Relaxed surfaces of CuSi2AlAs4 (I-4)

Miller indices refer to the conventional cell with roughly a = 5.5 Å, c = 10.9 Å. A slab's termination, or an adsorbate's site, needn't be the most stable one. Unless it was free, the lattice is the bulk crystal's, which may come from another functional.

A (110) slab (3 Al, 12 As, 3 Cu and 6 Si atoms), relaxed in r2SCAN with the first 8 atoms held:
24
Lattice="6.7238 0 0 -2.1314 6.377 0 0 0 24.0232" pbc="T T F"
Al 3.362 0 11.003
As 5.69 0.814 11.006
Si -1.066 3.189 11.003
As 1.196 3.911 10.999
As 4.513 4.017 12.911
Cu 0 0 12.967
As 2.213 0.823 13.024
Si 2.296 3.189 12.967
As 1.287 3.965 6.479
As 5.722 0.567 7.011
Al -0.596 2.975 7.611
Si 1.564 5.861 7.72
Cu 2.069 3.486 8.769
Si 0.076 0.009 9.041
As 2.273 0.923 8.961
As 4.493 4.009 9.099
As 5.587 0.799 14.91
As 1.223 4.02 14.895
Si 3.346 0.027 14.964
Al 5.584 3.268 15.035
Si -1.817 6.095 16.345
Cu 2.727 3.002 16.363
As 2.33 0.73 16.937
As 4.691 3.995 17.18

A (001) slab (6 Al, 24 As, 6 Cu and 12 Si atoms), relaxed in r2SCAN with the first 16 atoms held:
48
Lattice="7.8585 0 0 0 7.8585 0 0 0 29.1938" pbc="T T F"
Si 0 0 12.526
Cu 3.929 0 12.526
Cu 0 3.929 12.526
Si 3.929 3.929 12.526
As 0.057 1.968 13.841
As 3.873 1.961 13.841
As 3.986 5.897 13.841
As 7.802 5.891 13.841
Si 1.965 1.965 15.254
Al 5.894 1.965 15.254
Al 1.965 5.894 15.254
Si 5.894 5.894 15.254
As 1.961 0.057 16.668
As 1.968 3.873 16.668
As 5.891 3.986 16.668
As 5.897 7.802 16.668
Si 3.064 0.015 7.435
Si 0.866 3.914 7.435
Cu 0.85 0.076 7.66
Cu 3.08 3.854 7.66
As 4.146 1.896 8.231
As 7.641 2.033 8.231
As 0.04 5.872 8.415
As 3.889 5.916 8.415
Al 1.965 1.965 9.572
Si 5.894 1.965 9.827
Al 5.894 5.894 9.823
Si 1.965 5.894 9.871
As 1.979 0.013 11.2
As 5.887 0.053 11.215
As 1.95 3.916 11.2
As 5.9 3.876 11.215
Si 0 3.931 17.977
Cu 3.929 3.93 18.014
Cu 0 7.857 18.014
Si 3.929 7.857 17.977
As 3.972 1.922 19.304
As 7.816 2.007 19.304
As 0.042 5.851 19.308
As 3.887 5.937 19.308
Si 5.894 1.965 20.723
Si 1.965 5.894 20.725
Al 1.965 1.965 20.791
Al 5.894 5.894 20.795
As 6.599 0.075 22.115
As 5.189 3.854 22.115
As 2.668 4.003 22.114
As 1.261 7.785 22.114

A (102) slab (6 Al, 24 As, 6 Cu and 12 Si atoms), relaxed in r2SCAN with the first 16 atoms held:
48
Lattice="5.5568 0 0 0 15.5754 0 0 0 23.9995" pbc="T T F"
Si 0 3.823 11.025
As 1.432 5.708 11.016
Al 0 7.717 11.025
As 1.427 9.728 11.03
Cu 0 11.61 11.025
As 1.347 13.55 10.963
Si 0 15.504 11.025
As 1.352 1.88 11.09
As 4.125 3.78 12.91
Cu 2.778 1.84 12.971
Si 2.778 5.734 12.971
As 4.13 7.685 13.036
Si 2.778 9.628 12.971
As 4.21 11.513 12.963
Al 2.778 13.522 12.971
As 4.205 15.533 12.977
As 1.346 5.814 6.58
As 1.591 2.071 6.854
As 1.603 13.628 6.964
As 1.555 9.578 7.109
Cu 0.548 0.094 7.602
Si 0.572 3.936 7.684
Si 0.508 7.578 7.783
Al 0.423 11.695 7.765
Cu 2.406 5.816 8.811
Al 2.748 1.895 8.98
Si 2.706 13.643 8.994
As 4.237 15.491 9.042
As 4.191 3.999 9.077
As 4.083 7.609 9.06
Si 2.833 9.677 9.093
As 4.06 11.669 9.197
As 1.273 1.754 14.805
Al 0.033 3.845 14.909
As 1.425 5.89 14.892
As 1.281 9.53 14.877
Si 5.519 15.34 14.947
Si 5.504 11.55 15.012
As 1.382 13.46 15.004
Cu 5.212 7.61 15.173
Si 3.17 1.842 16.032
Si 3.338 5.897 16.261
Al 3.264 9.554 16.391
Cu 3.258 13.465 16.398
As 4.187 3.791 16.931
As 4.248 15.553 16.888
As 4.452 11.535 17.062
As 4.24 7.589 17.443

A (103) slab (8 Al, 32 As, 8 Cu and 16 Si atoms), relaxed in r2SCAN with the first 22 atoms held:
64
Lattice="10.3424 0 0 2.9856 10.7051 0 0 0 26.3136" pbc="T T F"
As 5.087 2.869 11.273
As 6.58 8.221 11.273
Cu 7.25 3.747 11.635
Cu 8.742 9.1 11.635
As 8.732 1.936 11.954
As 10.224 7.288 11.954
Si 10.928 2.721 12.396
Si 12.421 8.074 12.396
As 2.054 0.909 12.841
As 3.546 6.261 12.841
Si 4.264 1.695 13.157
Si 5.757 7.048 13.157
As 7.155 5.172 13.517
As 8.648 10.524 13.517
Al 7.943 0.669 13.918
Al 9.435 6.022 13.918
As 10.951 4.118 14.316
As 12.444 9.47 14.316
Cu 2.771 4.996 14.679
Cu 4.264 10.349 14.679
As 4.253 3.185 14.997
As 5.746 8.537 14.997
As 7.208 7.885 7.476
As 5.381 3.368 7.71
Si 5.228 9.123 7.918
As 9.265 1.463 7.957
As 11.241 7.013 8.116
Al 9.385 8.545 8.443
Al 7.715 3.234 8.509
Cu 3.245 7.938 8.562
As 2.704 0.621 8.776
As 4.55 5.606 8.756
Cu 0.918 2.16 8.95
Si 4.907 1.577 9.303
Si 6.567 6.7 9.399
As 9.442 10.519 9.82
As 8.203 5.117 9.91
Si 8.727 0.535 10.007
Si 10.438 5.917 10.019
As 1.332 3.914 10.447
As 2.771 9.301 10.48
Al 3.602 4.763 10.86
Al 5.035 10.136 10.866
Si 7.947 9.346 15.404
Si 6.418 3.98 15.457
As 7.92 2.178 15.904
As 9.364 7.498 15.886
Si 11.553 8.399 16.226
Si 10.083 3.086 16.259
As 2.772 6.667 16.36
As 1.341 1.305 16.541
Al 5.085 7.177 16.949
Al 3.695 1.93 17.032
Cu 7.334 0.439 17.316
As 8.046 10.568 17.428
Si 2.129 4.9 17.577
As 6.101 5.034 17.573
Si 3.687 10.139 17.661
Cu 8.469 6.533 17.843
As 10.214 4.534 18.111
As 11.824 9.619 18.196
Si 7.384 8.521 18.53
As 4.021 3.871 18.589
As 5.049 8.669 18.905

A (121) slab (5 Al, 20 As, 5 Cu and 10 Si atoms), relaxed in r2SCAN with the first 14 atoms held:
40
Lattice="6.7238 0 0 0.1648 10.3411 0 0 0 25.927" pbc="T T F"
As 2.379 8.102 10.965
Si 3.362 2.239 11.31
As 1.1 1.573 11.588
Si 2.296 5.935 11.916
As 6.803 5.19 12.283
Al 1.23 9.631 12.522
As 5.626 8.877 12.828
Cu 6.724 2.986 13.128
As 4.511 2.203 13.388
Si 5.658 6.682 13.733
As 3.396 6.015 14.011
Si 4.428 0.037 14.339
As 2.375 9.633 14.706
Al 3.362 3.732 14.945
As 2.35 6.653 7.398
Si 4.133 7.988 7.907
As 1.077 10.304 7.86
As 6.65 3.556 8.21
Al 3.45 10.263 8.289
Cu 1.911 4.686 8.661
Si 1.236 8.127 8.837
As 5.821 7.278 9.266
Si 0.14 1.604 9.418
As 4.67 0.82 9.979
Al 5.81 4.936 10.005
As 3.401 4.433 10.429
Cu 4.595 8.844 10.625
As 1.034 2.998 15.127
As 0.151 6.708 15.818
Cu 2.569 7.4 15.827
Si 1.144 0.939 16.267
As 5.504 0.113 16.463
Si 6.79 4.478 16.66
Al 5.096 8.065 16.838
As 4.61 3.748 17.099
Cu 3.901 1.517 17.46
Si 3.118 5.399 17.759
As 3.188 7.618 18.227
As 1.812 1.577 18.464
As 1.323 4.102 18.643
